Relaxed structures: R-3m CsICl2(01-12) on R-3m Ba3Nb2O8(0001)

2 cells of CsICl2(01-12) on 2 of Ba3Nb2O8(0001), with [2-1-10] along [1-210]; the film is strained by −3.7% and −4.5% in the plane and +4.9% along its normal. The learned potential PET-MAD placed the film on the substrate, for up to three pairs of terminations. DFT then relaxed up to 6 Å on each side of the interface, with the rest of the substrate held and the rest of the film rigid, and the same atoms of each slab alone.

The interface (18 Ba, 20 Cl, 10 Cs, 10 I, 12 Nb and 48 O atoms), relaxed in r2SCAN+rVV10:
118
Lattice="6.0061 0 0 0 10.4028 0 0 0 56" pbc="T T F"
Ba 3 5.2 6.551
Ba 6.003 10.402 6.551
O 2.592 0.048 7.128
O 4.671 2.223 7.142
O 5.595 5.249 7.128
O 1.668 7.424 7.142
O 1.748 2.94 7.152
O 4.751 8.142 7.152
Nb 3.003 1.732 7.762
Nb 0 6.933 7.762
O 3.012 5.19 8.985
O 0.009 10.392 8.985
Ba 5.999 3.478 9.201
Ba 2.996 8.679 9.201
O 3.01 1.703 9.609
O 0.007 6.904 9.609
Nb 0 0 10.831
Nb 3.003 5.202 10.831
O 0 1.741 11.446
O 1.495 4.331 11.446
O 4.511 4.331 11.446
O 3.003 6.943 11.446
O 1.508 9.532 11.446
O 4.498 9.532 11.446
Ba 3.003 1.734 12.142
Ba 0 6.935 12.142
Ba 0 3.468 13.537
Ba 3.003 8.669 13.537
O 1.508 0.871 14.234
O 4.498 0.871 14.234
O 3.003 3.46 14.234
O 1.495 6.072 14.234
O 4.511 6.072 14.234
O 0 8.662 14.234
Nb 0 0 14.858
Nb 3.003 5.201 14.858
O 0 3.468 16.098
O 3.003 8.669 16.098
Ba 3.003 1.734 16.398
Ba 0 6.935 16.398
O 0 0 16.698
O 3.003 5.201 16.698
Nb 0 3.468 17.937
Nb 3.003 8.669 17.937
O 3.003 0.007 18.562
O 1.508 2.597 18.562
O 4.498 2.597 18.562
O 0 5.209 18.562
O 1.495 7.798 18.562
O 4.511 7.798 18.562
Ba 0 0 19.259
Ba 3.003 5.201 19.259
Ba 3.003 1.734 20.653
Ba 0 6.935 20.653
O 0 1.726 21.35
O 1.508 4.338 21.35
O 4.498 4.338 21.35
O 3.003 6.928 21.35
O 1.495 9.54 21.35
O 4.511 9.54 21.35
Nb 0 3.463 21.972
Nb 2.998 8.684 21.965
O 2.722 1.913 23.191
O 0.443 6.856 23.287
Ba 2.814 5.153 23.573
Ba 0.221 10.377 23.579
O 0.01 3.437 23.819
O 2.907 8.978 23.782
Nb 3.053 1.788 25.002
Nb 5.994 6.889 25.09
O 4.169 6.661 25.315
O 4.509 0.747 25.472
O 3.357 3.466 25.682
O 1.572 1.049 25.831
O 0.419 8.555 25.765
O 0.959 5.59 25.974
Ba 3.074 8.873 26.205
Ba 5.989 3.222 26.269
Cl 4.262 1.525 28.606
Cl 4.211 6.791 28.569
I 4.239 3.351 30.345
Cs 1.233 5.946 30.316
I 4.226 8.554 30.356
Cs 1.224 0.722 30.481
Cl 4.238 5.221 32.142
Cl 4.23 0.006 32.193
Cl 1.237 3.282 32.837
Cl 1.23 8.461 32.854
Cs 4.232 2.504 34.623
I 1.23 5.106 34.626
Cs 4.232 7.705 34.623
I 1.23 10.308 34.626
Cl 1.217 1.739 36.389
Cl 1.217 6.94 36.389
Cl 4.241 5.054 37.099
Cl 4.241 10.256 37.099
I 4.233 1.693 38.873
Cs 1.229 4.292 38.87
I 4.233 6.894 38.873
Cs 1.229 9.494 38.87
Cl 4.22 3.527 40.636
Cl 4.22 8.729 40.636
Cl 1.238 1.641 41.346
Cl 1.238 6.843 41.346
Cs 4.232 0.879 43.117
I 1.23 3.481 43.12
Cs 4.232 6.08 43.117
I 1.23 8.683 43.12
Cl 1.227 0.097 44.914
Cl 1.227 5.299 44.914
Cl 4.226 3.363 45.625
Cl 4.226 8.565 45.625
Cs 1.224 2.597 47.32
Cs 1.224 7.798 47.32
I 4.224 5.181 47.48
I 4.224 10.382 47.48
Cl 4.23 1.747 49.265
Cl 4.23 6.948 49.265

The strained slab of R-3m CsICl2(01-12) alone (20 Cl, 10 Cs and 10 I atoms), relaxed in r2SCAN+rVV10:
40
Lattice="6.0061 0 0 0 10.4028 0 0 0 34.56" pbc="T T F"
Cl 4.245 1.626 6.923
Cl 4.237 6.828 6.923
I 4.244 3.399 8.688
I 4.241 8.6 8.687
Cs 1.24 0.776 8.847
Cs 1.24 5.978 8.844
Cl 4.243 0.023 10.551
Cl 4.243 5.224 10.551
Cl 1.243 3.279 11.246
Cl 1.242 8.48 11.246
Cs 4.242 2.499 13.033
I 1.24 5.102 13.036
Cs 4.242 7.701 13.033
I 1.24 10.303 13.036
Cl 1.227 1.734 14.799
Cl 1.227 6.936 14.799
Cl 4.252 5.05 15.509
Cl 4.252 10.251 15.509
I 4.243 1.688 17.283
Cs 1.239 4.287 17.28
I 4.243 6.89 17.283
Cs 1.239 9.489 17.28
Cl 4.23 3.522 19.046
Cl 4.23 8.724 19.046
Cl 1.249 1.637 19.756
Cl 1.249 6.838 19.756
Cs 4.242 0.874 21.527
I 1.24 3.477 21.53
Cs 4.242 6.075 21.527
I 1.24 8.678 21.53
Cl 1.237 0.093 23.324
Cl 1.237 5.294 23.324
Cl 4.236 3.359 24.035
Cl 4.236 8.56 24.035
Cs 1.234 2.592 25.73
Cs 1.234 7.793 25.73
I 4.234 5.176 25.89
I 4.234 10.377 25.89
Cl 4.241 1.742 27.675
Cl 4.241 6.944 27.675
